Relaxed surfaces of HO12ScHf5 (P21/c)

Miller indices refer to the conventional cell with roughly a = 30.4 Å, b = 5.2 Å, c = 5.3 Å, beta = 90.2°. A slab's termination, or an adsorbate's site, needn't be the most stable one. Unless it was free, the lattice is the bulk crystal's, which may come from another functional.

A (100) slab (4 H, 20 Hf, 48 O and 4 Sc atoms), relaxed in r2SCAN:
76
Lattice="5.1807 0 0 0 5.3115 0 0 0 46.0119" pbc="T T F"
H 1.7 0.013 7.538
H 0.89 2.669 7.538
O 1.273 2.02 8.138
O 1.317 4.676 8.138
Sc 0.267 0.676 9.489
Sc 2.324 3.332 9.489
O 3.878 1.968 10.086
O 3.893 4.623 10.086
O 1.255 2.029 10.748
O 1.336 4.685 10.748
Hf 2.823 0.706 11.532
Hf 4.948 3.362 11.532
O 3.451 2.452 12.569
O 4.32 5.107 12.569
O 1.742 0.674 13.289
O 0.849 3.329 13.289
Hf 2.366 2.439 14.321
Hf 0.224 5.095 14.321
O 3.929 1.073 15.182
O 3.843 3.729 15.182
O 1.257 1.22 15.712
O 1.333 3.876 15.712
Hf 4.961 2.507 16.573
Hf 2.81 5.162 16.573
O 3.461 1.602 17.616
O 4.31 4.257 17.616
O 0.87 2.502 18.315
O 1.721 5.157 18.315
Hf 2.372 1.598 19.358
Hf 0.218 4.253 19.358
O 3.925 0.229 20.223
O 3.846 2.884 20.223
O 1.256 0.376 20.749
O 1.334 3.032 20.749
Hf 4.963 1.663 21.614
Hf 2.808 4.319 21.614
O 3.461 0.759 22.657
O 4.311 3.415 22.657
O 0.87 1.659 23.355
O 1.72 4.315 23.355
Hf 2.373 0.755 24.398
Hf 0.218 3.411 24.398
O 3.847 2.042 25.263
O 3.924 4.698 25.263
O 1.334 2.19 25.789
O 1.256 4.845 25.789
Hf 4.963 0.82 26.654
Hf 2.809 3.476 26.654
O 4.311 2.572 27.697
O 3.46 5.228 27.697
O 0.87 0.816 28.396
O 1.72 3.472 28.396
Hf 0.219 2.567 29.439
Hf 2.371 5.223 29.439
O 3.848 1.198 30.3
O 3.923 3.854 30.3
O 1.338 1.345 30.83
O 1.252 4.001 30.83
Hf 2.815 2.634 31.691
Hf 4.957 5.29 31.691
O 4.332 1.744 32.723
O 3.439 4.4 32.723
O 1.729 2.622 33.443
O 0.861 5.278 33.443
Hf 0.232 1.712 34.48
Hf 2.358 4.368 34.48
O 3.845 0.389 35.264
O 3.926 3.045 35.264
O 1.287 0.45 35.926
O 1.303 3.106 35.926
Sc 2.857 1.742 36.523
Sc 4.914 4.398 36.523
O 3.864 0.398 37.874
O 3.908 3.053 37.874
H 4.29 2.405 38.474
H 3.481 5.061 38.474

A (11-1) slab (12 H, 60 Hf, 144 O and 12 Sc atoms), relaxed in r2SCAN with the first 92 atoms held:
228
Lattice="7.4197 0 0 3.7456 30.6217 0 0 0 27.5209" pbc="T T F"
Hf 3.347 12.255 11.549
O 8.703 13.133 11.6
O 5.098 13.666 11.64
Hf 5.323 27.503 11.661
O 10.717 28.368 11.738
O 7.052 28.925 11.705
Hf 6.422 4.409 11.871
Hf 6.752 12.292 11.859
Hf 8.4 19.657 11.98
Hf 8.731 27.54 11.968
O 0.681 3.024 12.133
O 4.436 3.581 12.101
Hf 2.41 4.446 12.178
O 2.635 18.283 12.199
O 6.45 18.816 12.239
Hf 4.386 19.694 12.29
O 4.162 0.967 12.418
O 5.647 6.234 12.406
H 4.958 0.425 12.482
O 0.702 5.535 12.491
O 2.59 10.619 12.534
O 5.747 16.395 12.491
O 7.637 21.479 12.542
H 1.482 1.057 12.636
O 2.69 20.783 12.605
Hf 3.951 7.321 12.735
O 4.593 25.862 12.656
O 1.887 8.199 12.788
O 5.702 8.732 12.826
Hf 5.941 22.567 12.858
O 3.877 23.445 12.91
O 7.691 23.978 12.949
Hf 7.356 7.358 13.045
Hf 9.005 14.722 13.166
Hf 9.346 22.605 13.168
Sc 10.977 29.807 13.296
O 3.239 13.348 13.386
O 7.054 13.881 13.425
O 1.501 0.609 13.491
Hf 4.99 14.759 13.476
O 5.243 28.584 13.534
O 8.988 29.142 13.511
Sc 6.967 29.844 13.601
O 3.202 5.683 13.722
O 6.351 11.46 13.678
O 8.241 16.544 13.729
O 3.294 15.848 13.791
O 5.184 20.932 13.843
O 8.333 26.708 13.798
Sc 4.568 2.548 13.92
O 6.288 1.161 14.03
O 2.547 3.25 14.01
O 6.292 3.808 13.987
Hf 6.545 17.633 14.045
O 4.481 18.511 14.096
O 8.296 19.044 14.135
Sc 0.558 2.585 14.225
Hf 2.189 9.787 14.353
Hf 2.531 17.67 14.355
Hf 4.179 25.033 14.476
O 3.844 8.413 14.572
O 7.658 8.946 14.611
Hf 5.595 9.824 14.663
O 5.833 23.66 14.695
O 9.648 24.193 14.733
Hf 7.584 25.071 14.786
H 6.307 0.713 14.884
O 6.942 6.529 14.864
O 1.426 11.609 14.915
H 2.832 1.345 15.039
O 3.898 10.913 14.979
O 5.788 15.997 15.029
O 8.945 21.772 14.987
O 3.413 26.856 15.03
O 3.627 0.803 15.103
O 5.888 26.158 15.115
Hf 7.149 12.698 15.231
O 5.085 13.576 15.282
O 8.901 14.109 15.322
Hf 9.125 27.945 15.343
O 7.099 28.811 15.42
O 10.855 29.368 15.387
Hf 3.135 12.735 15.541
Hf 2.804 4.852 15.553
Hf 4.783 20.099 15.662
Hf 5.114 27.982 15.65
O 4.483 3.467 15.816
O 0.818 4.024 15.783
Hf 6.212 4.889 15.86
O 6.437 18.725 15.881
O 2.832 19.258 15.921
Hf 8.188 20.136 15.972
O 6.822 5.855 7.546
O 8.814 21.082 7.678
H 0.183 0.616 7.836
O 4.276 2.988 8.341
O 0.677 3.257 8.312
Hf 2.56 4.13 8.434
Hf 6.076 4.315 8.49
O 4.3 5.452 8.531
O 6.297 18.18 8.548
O 2.662 18.566 8.494
Hf 4.584 19.336 8.602
Hf 8.06 19.524 8.614
O 6.267 20.678 8.597
O 1.864 5.949 8.7
O 7.351 0.48 8.752
O 9.308 15.859 8.795
H 5.6 0.572 8.949
O 3.842 21.141 8.925
Hf 7.495 7.02 9.044
O 5.567 8.085 9.121
O 1.859 8.326 9.165
Hf 9.479 22.238 9.168
O 7.552 23.315 9.243
O 3.855 23.552 9.276
Hf 3.523 7.11 9.422
O 4.807 0.451 9.507
Hf 5.51 22.334 9.542
O 6.847 13.105 9.656
O 3.309 13.601 9.786
Hf 5.211 14.32 9.77
Hf 8.663 14.324 9.842
Sc 7.177 29.499 9.836
O 4.497 16.232 9.874
O 8.873 28.412 9.9
O 5.275 28.805 9.867
Sc 10.753 29.267 9.916
Sc 0.631 2.057 10.088
O 6.767 5.4 10.055
O 2.541 11.086 10.08
O 6.918 15.524 10.091
Hf 2.62 17.122 10.112
O 8.688 20.64 10.182
O 4.494 26.33 10.19
Sc 4.212 2.244 10.329
O 6.173 2.956 10.255
O 2.461 3.493 10.277
O 2.424 0.875 10.395
O 8.137 18.176 10.386
O 4.503 18.701 10.456
Hf 6.21 17.309 10.599
Hf 5.786 9.298 10.802
O 7.416 7.981 10.948
Hf 1.816 9.519 10.911
Hf 7.773 24.537 10.921
O 3.842 8.537 10.994
Hf 3.803 24.752 11.03
O 3.192 6.098 11.136
O 9.409 23.212 11.073
O 5.827 23.768 11.115
H 6.21 0.687 11.191
O 7.454 10.511 11.153
O 5.074 11.193 11.174
O 7.103 0.343 11.324
H 2.643 0.673 11.317
O 1.931 15.587 11.341
O 5.215 21.326 11.267
O 9.442 25.741 11.283
O 7.056 26.414 11.29
H 5.147 1.097 16.204
O 0.687 1.427 16.197
O 4.479 5.978 16.231
O 2.093 6.651 16.238
O 2.184 16.804 16.18
H 1.579 1.083 16.33
O 6.32 11.066 16.254
O 6.461 21.199 16.347
O 5.708 8.624 16.406
O 2.126 9.18 16.448
O 4.082 21.88 16.368
O 8.343 26.294 16.385
Hf 7.733 7.639 16.491
O 7.693 23.855 16.527
Hf 3.762 7.855 16.6
Hf 9.719 22.872 16.609
O 4.119 24.411 16.573
Hf 5.75 23.093 16.719
Hf 5.326 15.082 16.922
O 5.366 0.895 17.126
O 7.033 13.69 17.065
O 3.398 14.216 17.135
O 9.074 28.899 17.244
Sc 7.323 30.148 17.192
O 7.041 6.062 17.331
O 2.847 11.751 17.339
O 5.363 29.435 17.265
Hf 8.915 15.269 17.409
O 4.617 16.868 17.43
O 8.994 21.305 17.441
Sc 10.904 30.335 17.433
O 4.768 26.992 17.466
Sc 0.783 3.124 17.605
O 2.662 3.979 17.621
O 7.039 16.159 17.647
Sc 4.358 2.892 17.685
O 6.26 3.587 17.654
Hf 2.872 18.067 17.679
O 8.226 18.791 17.735
Hf 6.325 18.071 17.751
O 4.688 19.286 17.865
O 2.983 1.319 18.014
Hf 6.026 10.057 17.979
Hf 8.013 25.281 18.099
O 7.68 8.84 18.245
O 3.983 9.076 18.278
Hf 2.056 10.154 18.353
O 9.676 24.065 18.356
O 5.968 24.307 18.4
Hf 4.04 25.371 18.477
H 2.19 1.197 18.572
O 7.694 11.251 18.596
O 2.227 16.532 18.726
O 0.438 1.29 18.769
O 9.671 26.442 18.821
O 5.268 11.714 18.924
Hf 3.475 12.868 18.907
Hf 6.951 13.056 18.919
O 8.873 13.825 19.027
O 5.239 14.211 18.972
O 7.235 26.94 18.989
Hf 5.459 28.077 19.031
Hf 8.975 28.262 19.086
O 10.858 29.134 19.209
O 7.259 29.404 19.179
H 0.187 1.154 19.685
O 2.721 11.31 19.843
O 4.714 26.537 19.974

A (31-1) slab (12 H, 60 Hf, 144 O and 12 Sc atoms), relaxed in r2SCAN with the first 128 atoms held:
228
Lattice="7.4197 0 0 -3.4892 32.3559 0 0 0 29.3588" pbc="T T F"
Hf 6.422 5.54 12.037
O 5.702 9.966 11.983
O 5.647 7.438 12.143
O 1.887 9.439 12.068
O 4.074 26.109 12.118
Hf 3.951 8.572 12.216
O -1.069 12.817 12.192
Hf 4.783 21.681 12.158
O 0.26 25.581 12.201
H 2.505 1.358 12.328
H 6.449 2.008 12.335
Hf 2.41 5.645 12.328
O 4.02 23.583 12.291
O -2.704 28.961 12.324
O 4.436 4.785 12.449
O 0.702 6.777 12.385
Hf 2.323 24.715 12.35
O 7.245 1.495 12.521
Hf -0.064 8.679 12.51
O -1.632 17.542 12.475
Hf 0.769 21.787 12.451
O -0.928 22.92 12.511
O 0.681 4.251 12.608
O 2.832 20.921 12.601
Hf -1.691 24.822 12.644
O -0.983 20.393 12.684
Hf 2.189 11.341 13.23
O 1.481 15.77 13.19
O 5.085 15.242 13.273
O -0.183 31.912 13.266
O 4.162 2.312 13.353
O 1.426 13.243 13.363
Hf -0.271 14.375 13.423
O 2.13 18.621 13.398
Hf 0.562 27.484 13.364
O 3.482 31.377 13.425
H 4.958 1.799 13.539
H 1.482 2.449 13.546
Hf 5.595 11.448 13.523
O -0.204 29.386 13.489
Hf -1.912 30.517 13.546
O 3.202 7.202 13.55
O 3.898 12.58 13.583
O 0.238 10.581 13.673
Hf 3.135 14.482 13.716
O 1.567 23.346 13.682
Hf 3.967 27.591 13.658
O 2.271 28.725 13.731
O 3.844 10.053 13.756
O -1.389 26.724 13.806
Hf 1.496 30.623 13.837
O 2.216 26.197 13.891
O 6.292 5.436 14.235
O 2.547 4.897 14.384
Hf 5.387 17.145 14.436
O 4.679 21.574 14.396
O 1.501 2.208 14.48
Sc 4.568 4.193 14.456
O -0.477 8.285 14.47
O 0.864 21.046 14.479
Sc 7.232 0.777 14.614
O 4.624 19.047 14.57
Hf 2.928 20.18 14.629
O -2.092 24.425 14.605
Sc 0.558 4.299 14.745
Hf 1.373 17.252 14.73
O -1.027 13.007 14.754
O -0.323 18.384 14.789
Sc 3.221 0.882 14.903
O 6.288 2.868 14.879
O 3.437 16.385 14.88
Hf -1.087 20.286 14.922
O -2.642 29.146 14.889
O 5.242 0.179 14.975
O -0.379 15.857 14.963
O -1.992 31.996 15.124
Hf 2.804 6.809 15.522
O 2.085 11.235 15.468
O 2.03 8.707 15.628
O 5.689 10.708 15.553
Hf 1.166 22.95 15.643
O 0.456 27.378 15.603
Hf 0.334 9.841 15.701
O 2.734 14.086 15.677
O 4.062 26.85 15.686
H 6.307 2.627 15.813
H 2.832 3.277 15.82
Hf 6.212 6.914 15.813
O 0.402 24.852 15.776
Hf -1.294 25.984 15.835
O 1.098 30.23 15.809
O 0.818 6.054 15.934
O 4.505 8.046 15.869
Hf 4.571 23.056 15.936
O 3.627 2.764 16.005
Hf 3.738 9.948 15.995
O 2.17 18.811 15.96
O 2.875 24.189 15.996
O 4.483 5.52 16.093
O -0.785 22.19 16.086
Hf 2.111 26.091 16.129
O 2.82 21.662 16.169
Hf 5.992 12.61 16.715
O 5.283 17.039 16.675
O 7.109 0.825 16.751
O 0.545 3.581 16.838
O 5.228 14.512 16.848
O 1.468 16.511 16.758
Hf -3.055 28.753 16.849
O 3.354 0.29 16.909
Hf 3.532 15.644 16.908
O -1.487 19.89 16.883
H 1.34 3.068 17.024
H 5.285 3.718 17.031
O -0.415 8.471 17.035
Hf 1.977 12.717 17.008
O 3.598 30.655 16.974
Hf 1.89 31.786 17.031
O 0.281 13.849 17.068
Hf 0.35 28.86 17.143
O 0.227 11.322 17.241
O 4.04 11.85 17.158
Hf -0.483 15.751 17.201
O -2.051 24.615 17.167
O -1.347 29.994 17.215
O 2.413 27.993 17.291
Hf -2.121 31.892 17.322
O -1.402 27.466 17.376
O -0.599 5.964 7.524
O 5.571 8.499 8.549
O 1.871 8.779 8.515
O 4.32 5.801 8.599
O 1.883 6.335 8.597
Hf 0.081 7.437 8.702
O 2.552 11.737 8.744
Hf 2.599 4.494 8.782
Hf 6.089 4.661 8.798
O 4.297 3.345 8.948
O 0.705 3.626 8.855
H 0.219 0.925 9.012
Hf 3.535 7.634 9.046
O 0.048 11.399 9.848
O 5.081 11.996 9.784
O 1.309 14.181 9.803
O 5.097 14.47 9.757
O -0.054 1.019 9.928
Hf 5.793 10.098 9.888
Hf 1.81 10.335 9.918
Hf 3.295 13.109 9.942
O -1.666 17.478 9.933
H 5.634 1.132 10.088
O -0.631 6.091 10.06
O 3.833 9.396 10.241
O 0.028 8.867 10.318
Hf -0.697 13.316 10.272
O 4.848 1.093 10.67
O 2.479 4.245 10.719
O 6.19 3.729 10.826
Sc 0.69 2.85 10.852
O 3.188 7.028 10.936
O 4.543 20.02 10.928
O 3.243 17.164 11.024
O 0.86 17.747 10.994
O 0.877 20.217 10.974
Sc 4.215 3.022 11.109
Hf 1.565 15.835 11.078
Hf 5.004 16.077 11.111
Hf -0.917 18.857 11.123
O 1.541 23.225 11.235
O 2.614 11.795 11.291
Sc -0.021 31.978 11.289
O 2.455 1.704 11.42
O 3.222 14.643 11.525
O -0.392 15.143 11.451
Hf 2.501 19.086 11.455
O -1.959 31.388 11.509
Sc 3.522 31.847 11.463
O 1.642 30.929 11.635
O 2.659 6.502 17.724
O 6.259 6.044 17.85
O 1.079 22.789 17.834
O 5.335 3.372 17.938
Sc 0.779 5.584 17.896
Hf 1.8 18.346 17.904
O 4.693 22.288 17.908
Sc 4.322 5.453 18.07
O 2.759 14.206 18.124
O 1.686 25.637 18.068
Hf 5.217 18.575 18.235
Hf -0.704 21.355 18.247
Sc 3.575 2.053 18.25
O 1.057 20.268 18.335
Hf 2.735 21.596 18.281
O 3.423 17.214 18.385
O -0.243 17.412 18.431
O 3.441 19.685 18.365
O 1.112 30.404 18.423
O 1.6 1.347 18.532
Sc 7.1 2.226 18.507
O 5.31 0.831 18.639
O 2.942 3.983 18.689
O 4.272 28.565 19.04
Hf -2.422 24.116 19.086
O 0.468 28.035 19.118
H 2.156 3.944 19.271
O -2.489 31.341 19.299
O 0.424 4.057 19.431
O -1.453 19.954 19.426
Hf 1.006 24.323 19.417
Hf 2.491 27.097 19.441
O 4.252 26.033 19.511
Hf -1.492 27.334 19.471
O -0.796 22.962 19.602
O 2.992 23.251 19.556
O -0.78 25.436 19.575
H 0.151 4.15 20.347
Hf 0.765 29.798 20.313
O 3.492 1.731 20.411
O 7.085 1.45 20.504
Hf 1.7 0.415 20.561
Hf 5.191 0.582 20.576
O 1.748 25.695 20.615
Hf -3.201 29.995 20.657
O 2.429 28.653 20.844
O -1.271 28.933 20.809
O 2.417 31.096 20.761
O -0.02 31.631 20.76
O -2.52 31.468 21.834

A (311) slab (12 H, 60 Hf, 144 O and 12 Sc atoms), relaxed in r2SCAN with the first 98 atoms held:
228
Lattice="7.4197 0 0 3.3757 32.394 0 0 0 27.5474" pbc="T T F"
O 6.942 1.965 11.526
Hf 8.546 24.555 11.538
O 1.283 9.331 11.621
O 4.439 12.68 11.588
O 8.76 18.046 11.605
Hf 6.212 0.051 11.667
Hf 8.003 16.141 11.738
O 3.112 25.397 11.71
O 6.047 28.677 11.823
O 5.098 9.788 11.899
O 6.867 25.909 11.934
O 3.844 3.776 12.122
O 5.648 19.86 12.203
O 4.505 0.879 12.441
O 7.658 4.233 12.399
Hf 2.743 13.507 12.364
H 6.065 27.89 12.38
Sc 4.327 29.962 12.355
O 1.985 11.602 12.497
O 6.307 16.967 12.514
O 9.463 20.317 12.479
Hf 2.189 5.099 12.552
Hf 3.995 21.183 12.632
O 3.386 27.87 12.616
Sc 7.736 29.856 12.644
O 2.03 1.539 12.683
O 6.351 6.896 12.711
Hf 6.148 13.399 12.657
Hf 5.595 4.991 12.845
O 8.099 14.266 12.808
O 3.835 17.616 12.774
O 8.148 22.982 12.79
H 10.01 28.382 12.805
O 9.725 30.546 12.754
Hf 7.399 21.075 12.925
O 6.051 31.054 12.988
O 4.494 14.723 13.086
O 3.239 8.71 13.309
O 5.058 24.773 13.407
Hf 0.334 2.358 13.47
O 7.004 0.451 13.605
O 3.898 5.817 13.621
O 7.054 9.167 13.587
Hf 2.138 18.442 13.551
O 8.803 25.281 13.641
H 8.518 27.445 13.59
Hf 1.585 10.034 13.739
O 8.801 16.537 13.684
O 5.703 21.894 13.712
Hf 3.738 2.25 13.764
Hf 5.544 18.334 13.844
Sc 3.372 25.971 13.751
O 7.723 27.957 13.78
O 5.689 3.116 13.917
O 1.426 6.466 13.881
O 5.747 11.831 13.898
Hf 4.99 9.926 14.032
O 7.495 19.2 13.996
O 3.228 22.554 13.954
Sc 6.782 25.865 14.04
H 5.043 27.937 14.015
O 2.085 3.573 14.192
O 3.889 19.657 14.273
O 2.635 13.645 14.496
O 4.241 29.918 14.462
O 5.062 27.15 14.573
Hf 7.149 7.292 14.657
Hf 8.94 23.382 14.728
O 7.997 30.429 14.685
O 6.393 5.387 14.791
O 3.294 10.753 14.808
O 6.45 14.102 14.774
Hf 8.4 14.969 14.926
O 8.21 21.468 14.869
Hf 9.982 31.272 14.857
O 3.325 0.685 15.007
Hf 3.135 7.184 14.95
Hf 4.929 23.275 15.019
O 5.085 8.051 15.102
O 8.241 11.4 15.068
O 5.143 16.766 15.085
Hf 5.971 31.165 15.148
Hf 4.386 14.861 15.218
O 6.914 24.117 15.191
O 9.849 27.397 15.303
O 1.481 8.508 15.38
O 3.25 24.628 15.414
O 7.647 2.496 15.603
O 2.031 18.579 15.684
Hf 6.545 12.227 15.844
Sc 8.129 28.682 15.836
O 4.04 2.953 15.88
H 9.868 26.61 15.861
O 4.263 31.993 15.922
Hf 5.992 3.819 16.032
O 5.788 10.322 15.978
O 2.69 15.687 15.995
O 5.846 19.037 15.959
O 0.576 0.116 7.51
O 4.435 0.372 7.714
H 9.523 29.229 7.902
O 3.116 2.992 7.975
Hf 6.33 1.176 8.122
H 6.543 28.706 8.068
Hf 2.4 1.21 8.244
O 9.555 30.122 8.252
O 7.436 5.156 8.685
O 9.205 21.169 8.79
O 0.646 2.136 8.917
O 3.869 5.507 8.921
O 6.97 28.956 8.894
Sc 7.788 31.049 8.929
O 5.664 21.342 9.017
O 5.655 2.801 9.116
Sc 3.886 31.076 9.129
O 2.503 8.034 9.158
O 4.395 24.047 9.229
O 5.841 31.672 9.237
Hf 5.781 6.2 9.34
Hf 1.809 6.248 9.406
O 7.454 18.906 9.446
Hf 7.537 22.23 9.375
Hf 3.617 22.305 9.533
O 9.639 32.276 9.57
Hf 3.833 3.572 9.766
O 6.832 10.115 9.864
O 8.694 26.194 10.023
H 4.807 28.757 10.001
O 3.12 1.628 10.108
O 7.484 7.157 10.117
O 3.282 10.497 10.091
O 4.785 17.738 10.075
Hf 5.684 19.48 10.136
O 3.93 29.157 10.108
Hf 7.39 3.517 10.224
O 9.276 23.221 10.161
O 5.012 26.601 10.171
O 5.054 7.792 10.335
Sc 7.049 27.295 10.349
O 1.896 4.311 10.412
Hf 9.065 19.65 10.39
O 6.863 23.82 10.403
Hf 5.199 11.16 10.497
O 1.942 13.048 10.457
O 3.66 20.339 10.494
H 8.956 29.241 10.482
Hf 1.256 11.292 10.606
Sc 3.008 27.118 10.602
O 5.703 4.812 10.72
O 7.548 20.988 10.882
Hf 3.229 8.578 10.952
O 6.29 15.044 11.043
Hf 5.092 24.716 11.043
O 7.823 31.207 10.966
O 8.694 28.544 11.094
O 4.169 31.676 11.18
O 2.496 6.651 11.29
O 6.888 12.094 11.325
Hf 2.773 0.117 11.428
Hf 6.794 8.516 11.425
O 2.655 15.469 11.355
Hf 4.593 16.252 11.433
O 4.322 22.726 11.387
Hf 2.554 12.162 16.082
Sc 4.115 28.574 16.076
O 6.093 29.201 16.144
O 5.854 0.204 16.158
O 2.848 5.636 16.214
Hf 7.803 19.84 16.159
O 4.516 13.005 16.303
O 7.593 16.184 16.315
O 4.57 21.716 16.262
O 7.183 26.639 16.289
H 6.316 27.069 16.377
O 9.856 29.678 16.393
Hf 2.115 3.698 16.548
O 8.284 13.441 16.609
Hf 3.811 19.755 16.595
O 7.04 7.485 16.79
O 8.87 23.517 16.822
Hf 4.082 1.006 16.893
Hf 0.12 1.129 17.006
Hf 5.901 17.213 16.986
O 7.705 4.523 17.13
O 3.432 7.984 17.105
O 5.224 24.075 17.121
O 6.768 31.641 17.062
Hf 5.356 8.777 17.292
O 5.072 15.331 17.254
Hf 1.905 17.019 17.321
O 9.478 20.587 17.296
Sc 7.184 24.707 17.253
O 2.04 1.796 17.417
O 5.274 5.129 17.386
O 2.254 10.663 17.397
O 3.871 17.849 17.477
O 7.071 21.232 17.466
Sc 3.275 24.719 17.485
O 4.106 26.816 17.486
O 5.918 2.158 17.654
O 7.636 18.24 17.678
Hf 1.502 8.721 17.756
O 6.391 12.326 17.897
Hf 3.53 6.035 18.095
Hf 5.299 22.117 18.122
Hf 6.972 6.091 18.164
O 8.934 25.63 18.192
O 2.82 4.259 18.35
O 2.895 13.033 18.304
Hf 8.777 22.214 18.269
O 7.099 9.513 18.383
Hf 4.901 13.7 18.4
O 4.581 20.351 18.391
H 4.421 27.084 18.356
H 8.951 26.532 18.516
O 1.463 6.793 18.589
O 4.686 10.121 18.647
Hf 8.282 13.854 18.646
O 1.751 15.606 18.724
O 3.265 23.001 18.673
O 5.32 7.129 18.824
O 7.112 23.269 18.863
Hf 2.938 11.1 19.272
O 6.516 14.407 19.349
Hf 6.425 11.109 19.415
O 2.171 9.336 19.552
O 8.312 11.996 19.762
O 4.751 12.163 20.017
